Relaxed structures from a DFT study of one Pt atom on free-standing monolayer 1H-MoTe2 with O in place of one Te of the upper face

They can include metastable forms and reference structures, such as a clean host or a free molecule. Learned potentials proposed many of the starting structures, and made any amorphous part.

A slab (Mo21OPtTe41), relaxed in r2SCAN+rVV10:
64
Lattice="15.928 3.0653 0 -10.6187 12.2614 0 0 0 18" pbc="T T F"
Te 5.265 15.201 6.767
Te 3.487 12.18 7.037
Te 12.416 3.077 7.125
Te -5.271 9.161 7.105
Te 5.317 9.165 7.106
Te 8.893 9.166 7.137
Te 7.11 12.212 7.052
Te -7.065 12.259 7.077
Te -0.031 12.252 7.127
Te 5.279 3.101 7.218
Te 8.876 3.073 7.182
Te -3.479 6.1 7.216
Te 3.518 6.128 7.241
Te 7.099 6.108 7.179
Te 10.672 6.126 7.171
Te -1.767 9.178 7.187
Te 1.744 9.161 7.181
Te -3.58 12.288 7.203
Te 0.026 6.092 7.279
Te -1.621 3.045 7.388
Te 1.761 3.009 7.513
Mo 5.259 13.301 8.736
Mo 1.549 0.588 8.823
Mo 14.35 3.806 8.884
Mo -5.296 7.157 8.949
Mo -7.047 10.213 8.865
Mo 3.559 10.21 8.909
Mo 7.084 10.203 8.886
Mo 1.776 13.267 8.884
Mo 5.226 1.049 8.986
Mo 7.105 4.066 8.988
Mo 10.68 4.091 8.968
Mo 8.879 7.14 8.955
Mo 12.378 7.13 9.013
Mo -1.734 7.173 9.029
Mo 5.335 7.187 8.958
Mo -3.568 10.202 8.951
Mo -0.003 10.245 8.962
Mo -1.751 13.287 8.96
Mo 3.639 4.169 9.106
Mo 1.753 7.191 9.052
Mo 0.044 4.272 9.277
O 5.255 15.009 9.792
Te 7.018 12.318 10.603
Pt 0.383 1.824 10.688
Te 12.508 3.006 10.73
Te -5.35 9.202 10.733
Te 5.342 9.249 10.723
Te 8.838 9.216 10.721
Te -7.214 12.211 10.714
Te -3.571 12.265 10.731
Te 0.033 12.291 10.742
Te 3.597 12.304 10.653
Te 5.373 3.043 10.833
Te 8.908 3.058 10.763
Te -3.552 6.147 10.782
Te 7.106 6.139 10.753
Te 10.603 6.113 10.785
Te 3.615 6.293 10.835
Te -1.788 9.26 10.773
Te 1.796 9.292 10.768
Te -1.871 3.029 10.886
Te -0.012 6.332 10.968
Te 1.996 3.588 11.233

A slab (Mo21OPtTe41), relaxed in r2SCAN+rVV10:
64
Lattice="15.928 3.0653 0 -10.6187 12.2614 0 0 0 18" pbc="T T F"
Te 1.984 3.675 6.92
Te 5.108 14.954 6.87
Te -1.889 3.085 7.202
Te -0.025 6.378 7.246
Te 12.257 2.991 7.256
Te 5.366 3.064 7.393
Te 8.838 3.06 7.431
Te 10.587 6.127 7.409
Te -3.558 6.168 7.409
Te 3.603 6.312 7.418
Te 1.765 9.264 7.425
Te -0.056 12.245 7.4
Te 3.489 12.154 7.362
Te 7.118 12.207 7.443
Te 7.093 6.143 7.47
Te -5.324 9.193 7.454
Te -1.814 9.248 7.454
Te 5.348 9.216 7.466
Te 8.855 9.191 7.484
Te -7.13 12.238 7.469
Te -3.578 12.261 7.46
Pt 0.412 1.942 7.911
Mo 14.148 3.812 8.927
Mo 0.08 4.349 8.938
Mo -3.536 4.082 9.15
Mo 3.629 4.172 9.107
Mo 1.751 13.284 9.146
Mo 5.242 13.302 9.069
Mo 5.264 1.054 9.226
Mo 7.095 4.08 9.239
Mo 10.667 4.066 9.189
Mo -1.756 7.158 9.198
Mo 1.721 7.218 9.184
Mo -0.005 10.246 9.232
Mo 3.55 10.21 9.245
Mo -1.772 13.286 9.23
Mo 1.593 0.46 9.329
Mo 8.873 7.135 9.26
Mo -5.293 7.156 9.258
Mo 5.342 7.201 9.272
Mo -7.062 10.21 9.275
Mo -3.586 10.223 9.264
Mo 7.081 10.217 9.28
O 5.195 15.1 9.994
Te -1.602 2.929 10.679
Te 1.752 2.946 10.675
Te 12.514 3.058 10.941
Te 5.269 3.106 11.003
Te 8.896 3.075 11.014
Te -3.49 6.072 10.997
Te 0.009 6.105 10.978
Te 3.505 6.133 10.976
Te 10.706 6.105 11
Te -1.775 9.192 11.018
Te 1.76 9.213 11.031
Te -3.569 12.297 11.024
Te 0.022 12.293 11.009
Te 3.555 12.329 10.969
Te 6.978 12.342 11.001
Te 7.102 6.118 11.056
Te -5.315 9.173 11.083
Te 5.307 9.214 11.084
Te 8.87 9.19 11.062
Te -7.074 12.239 11.13

A slab (Mo21OPtTe41), relaxed in r2SCAN+rVV10:
64
Lattice="15.928 3.0653 0 -10.6187 12.2614 0 0 0 18" pbc="T T F"
Te 5.355 15.194 6.769
Te 7.108 12.161 7.038
Te 12.374 3.049 7.079
Te 5.29 9.129 7.123
Te -5.306 9.186 7.112
Te -0.043 12.232 7.117
Te 3.503 12.196 7.068
Te -7.11 12.28 7.119
Te 5.28 3.069 7.188
Te 8.886 3.081 7.213
Te -3.521 6.126 7.24
Te 3.484 6.089 7.228
Te 7.07 6.101 7.185
Te 10.665 6.148 7.217
Te 8.857 9.141 7.158
Te -1.787 9.18 7.2
Te 1.733 9.151 7.175
Te -3.575 12.276 7.174
Te -0.036 6.091 7.285
Te 1.629 3.046 7.389
Te -1.757 3.001 7.512
Mo 5.352 13.296 8.741
Mo 14.374 3.645 8.821
Mo 1.58 0.742 8.884
Mo -7.107 10.203 8.872
Mo 3.547 10.191 8.91
Mo 7.053 10.178 8.906
Mo 1.732 13.275 8.877
Mo 5.25 1.025 8.966
Mo 3.556 4.057 9.025
Mo 7.074 4.068 8.984
Mo 10.711 4.103 8.992
Mo 5.29 7.136 8.973
Mo 8.84 7.115 8.985
Mo -5.346 7.186 8.953
Mo 1.729 7.165 9.033
Mo -3.586 10.225 8.954
Mo -0.009 10.24 8.964
Mo -1.764 13.257 8.957
Mo -1.766 7.192 9.056
Mo 12.292 7.228 9.106
Mo -0.044 4.265 9.276
O 5.366 15.009 9.794
Te 3.603 12.317 10.617
Te 7.015 12.28 10.644
Pt -0.396 1.807 10.687
Te 8.898 3.048 10.745
Te 12.531 3.011 10.725
Te -5.386 9.236 10.731
Te 5.297 9.201 10.735
Te 8.805 9.203 10.735
Te -7.2 12.198 10.724
Te -3.576 12.271 10.747
Te 0.026 12.283 10.748
Te 5.335 3.031 10.796
Te 3.534 6.131 10.799
Te 7.057 6.114 10.776
Te 10.565 6.103 10.837
Te -3.63 6.292 10.832
Te -1.8 9.285 10.782
Te 1.79 9.264 10.762
Te 1.864 3.016 10.888
Te 0.003 6.328 10.969
Te -1.988 3.59 11.231

A slab (Mo21OTe41), relaxed in r2SCAN+rVV10:
63
Lattice="15.928 3.0653 0 -10.6187 12.2614 0 0 0 18" pbc="T T F"
Te -1.767 3.323 6.97
Te -0.009 0.115 7.078
Te -3.547 6.171 7.239
Te 0.038 6.225 7.221
Te 7.199 12.232 7.19
Te 1.789 2.998 7.274
Te 5.284 3.09 7.323
Te 8.776 3.064 7.341
Te 10.569 6.126 7.296
Te 3.524 6.175 7.345
Te -5.26 9.202 7.301
Te -1.754 9.224 7.327
Te 8.847 9.214 7.34
Te 1.798 9.305 7.344
Te -7.042 12.247 7.283
Te -3.561 12.284 7.338
Te -0.081 12.276 7.29
Te 12.314 3.172 7.42
Te 7.041 6.165 7.351
Te 5.278 9.286 7.356
Te 3.577 12.512 7.476
Mo 0.015 4.143 8.936
Mo -3.546 4.107 8.984
Mo 5.688 13.396 9.043
Mo 1.742 0.866 9.055
Mo 5.276 1.042 9.121
Mo 3.506 4.086 9.104
Mo 7.027 4.103 9.142
Mo -1.76 7.127 9.061
Mo -5.284 7.169 9.108
Mo 1.749 7.226 9.114
Mo 5.293 7.218 9.142
Mo 8.841 7.17 9.126
Mo -7.049 10.207 9.089
Mo -3.539 10.234 9.121
Mo 0.001 10.27 9.136
Mo 7.079 10.305 9.117
Mo 10.467 4.12 9.168
Mo 3.545 10.336 9.16
Mo -1.805 13.282 9.155
Mo 1.499 13.304 9.176
Mo 3.67 14.982 9.204
O -10.339 12.106 10.065
Te -1.719 2.55 10.332
Te 1.656 2.973 10.803
Te 3.631 12.556 10.832
Te 5.236 3.083 10.927
Te -3.492 6.067 10.863
Te -0.016 6.072 10.853
Te 3.497 6.15 10.901
Te 7.058 6.17 10.928
Te 10.665 6.179 10.891
Te -5.285 9.194 10.913
Te -1.767 9.159 10.886
Te 8.854 9.232 10.902
Te 1.78 9.265 10.934
Te 5.303 9.288 10.93
Te -7.116 12.246 10.914
Te -3.592 12.265 10.931
Te 12.218 3.048 11.03
Te 8.749 3.066 10.973
Te -0.105 12.23 11.023
Te 7.164 12.312 10.985
